Relaxed surfaces of AgZn2InTe4 (I-4)

Miller indices refer to the conventional cell with roughly a = 6.3 Å, c = 12.6 Å. A slab's termination, or an adsorbate's site, needn't be the most stable one. Unless it was free, the lattice is the bulk crystal's, which may come from another functional.

A (102) slab (5 Ag, 5 In, 20 Te and 10 Zn atoms), relaxed in r2SCAN with the first 8 atoms held:
40
Lattice="6.3028 0 0 0 17.7858 0 0 0 23.4668" pbc="T T F"
Te 1.561 4.501 11.646
In 3.151 2.172 11.715
Zn 3.151 6.618 11.715
Te 1.699 8.833 11.686
Zn 3.151 11.065 11.715
Ag 3.151 15.511 11.715
Te 1.452 17.706 11.706
Te 1.59 13.219 11.82
Te 1.633 9.034 6.829
Te 1.243 4.47 7.121
Te 1.419 17.623 7.127
Te 1.555 13.293 7.194
Ag 2.615 2.196 7.798
In 2.63 6.697 7.886
Zn 2.758 11.098 7.869
Zn 2.692 15.564 7.902
Ag 0.279 8.79 9.253
Zn 0.124 0.023 9.353
Te 4.823 2.154 9.436
Zn 0.004 4.344 9.443
Te 4.699 10.944 9.549
In 6.248 13.3 9.508
Te 4.753 15.663 9.467
Te 4.8 6.609 9.612
Te 4.959 15.49 13.845
Zn 6.278 0.031 13.93
Te 4.65 6.499 13.894
Te 4.699 11.146 13.891
Te 4.792 2.212 14
In 6.286 8.811 13.985
Zn 0.074 13.174 14.026
Ag 0.305 4.44 14.181
In 2.718 15.53 15.424
Zn 2.746 2.292 15.581
Zn 2.66 6.507 15.596
Ag 2.616 10.944 15.656
Te 1.44 0.088 16.164
Te 1.38 13.312 16.298
Te 1.383 8.631 16.373
Te 1.668 4.353 16.575

A (102) slab (10 Ag, 10 In, 40 Te and 20 Zn atoms), relaxed in r2SCAN with the first 32 atoms held:
80
Lattice="6.3028 0 0 0 35.5716 0 0 0 25.516" pbc="T T F"
Te 4.85 2.174 11.512
Zn 0 4.405 11.541
Ag 0 8.852 11.541
Te 4.604 11.046 11.532
In 0 13.298 11.541
Te 4.713 15.627 11.472
Zn 0 17.745 11.541
Te 4.85 19.96 11.512
Zn 0 22.191 11.541
Ag 0 26.637 11.541
Te 4.604 28.832 11.532
In 0 31.084 11.541
Te 4.713 33.413 11.472
Zn 0 35.53 11.541
Te 4.742 6.56 11.646
Te 4.742 24.345 11.646
Te 1.561 4.501 13.696
Te 1.699 8.833 13.735
Te 1.561 22.287 13.696
Te 1.699 26.619 13.735
In 3.151 2.172 13.764
Zn 3.151 6.618 13.764
Zn 3.151 11.065 13.764
Ag 3.151 15.511 13.764
Te 1.452 17.706 13.756
In 3.151 19.958 13.764
Zn 3.151 24.404 13.764
Zn 3.151 28.85 13.764
Ag 3.151 33.297 13.764
Te 1.452 35.491 13.756
Te 1.59 13.219 13.87
Te 1.59 31.005 13.87
Te 4.129 8.947 8.084
Te 0.872 9.027 8.867
Te 1.443 26.799 9.039
Te 1.28 4.543 9.194
Te 1.571 13.213 9.173
Te 1.218 22.207 9.193
Te 1.512 31.119 9.176
Te 1.351 17.61 9.298
Te 1.358 35.485 9.301
Zn 2.87 10.92 9.531
In 2.771 6.853 9.61
Ag 2.616 2.275 9.898
Zn 2.642 15.5 9.897
Ag 2.61 19.945 9.917
In 2.57 24.456 9.917
Zn 2.65 28.897 9.865
Zn 2.633 33.395 9.921
Te 4.797 11.004 15.848
Te 4.829 6.818 15.901
Te 4.906 15.52 15.906
Te 4.647 24.28 15.941
Te 4.702 28.901 15.925
Te 4.952 33.25 15.883
Zn 6.284 0.003 15.97
Zn 6.238 13.166 15.999
Zn 6.278 17.826 15.977
In 0.006 26.574 16.042
Te 4.759 2.169 16.091
Ag 0.16 4.534 16.138
Te 4.773 19.999 16.062
Zn 0.059 30.933 16.059
Ag 0.301 22.213 16.224
In 0.843 9.177 16.602
Zn 3.244 5.573 17.295
Ag 2.659 11.386 17.381
In 2.66 15.529 17.474
In 2.72 33.227 17.463
Zn 2.69 2.1 17.639
Zn 2.729 20.062 17.643
Zn 2.662 24.273 17.649
Ag 2.625 28.675 17.687
Te 1.404 17.878 18.236
Te 1.367 31.028 18.336
Te 1.387 35.526 18.254
Te 1.192 13.381 18.362
Te 1.379 26.388 18.444
Te 1.611 4.231 18.562
Te 1.653 22.131 18.627

A (110) slab (3 Ag, 3 In, 12 Te and 6 Zn atoms), relaxed in r2SCAN with the first 8 atoms held:
24
Lattice="7.6955 0 0 -2.5334 7.2666 0 0 0 25.7162" pbc="T T F"
Te 2.57 6.28 11.657
Ag 0 0 11.754
Zn 2.581 3.633 11.754
Te 0.078 2.772 11.852
Te 3.895 2.82 13.906
In 3.848 0 13.983
Zn -1.267 3.633 13.983
Te -1.333 6.294 14.059
Te -0.099 2.698 7.124
Te 2.509 6.526 7.175
Zn 7.264 0.255 7.886
Ag 2.207 3.941 7.908
In -1.247 3.637 9.438
Zn 1.368 7.226 9.362
Te -1.193 6.451 9.48
Te 3.822 2.625 9.683
Te 0.115 2.668 16.092
Zn 0.006 0.009 16.214
Te 2.67 6.341 16.318
Ag 2.877 3.481 16.408
In 5.972 3.809 17.787
Zn 3.538 0.271 17.868
Te -1.338 6.493 18.509
Te 3.767 2.623 18.928

A (103) slab (3 Ag, 3 In, 12 Te and 6 Zn atoms), relaxed in r2SCAN with the first 10 atoms held:
24
Lattice="6.3028 0 0 -3.1514 11.3464 0 0 0 24.4331" pbc="T T F"
Ag 3.151 6.095 10.263
Te 1.452 8.248 10.685
In 3.151 10.455 11.134
Te 4.713 1.406 11.524
Zn 0 3.469 12.006
Te -1.452 5.646 12.411
Zn 0 7.829 12.877
Te -1.561 9.921 13.403
Ag 3.151 0.843 13.748
Te 1.452 2.997 14.17
Te 4.42 2.134 7.104
Te -1.696 6.69 7.87
In -0.615 4.192 8.269
Te -1.668 10.907 8.807
Zn -0.519 8.619 9.046
Zn 3.161 1.592 9.286
Te 1.597 3.797 9.944
In 3.167 5.216 14.633
Te 1.618 7.585 14.995
Zn 2.75 9.991 15.015
Zn -0.57 2.645 15.796
Te 4.603 0.396 16.21
Ag -0.176 6.305 16.415
Te 4.366 4.492 17.066
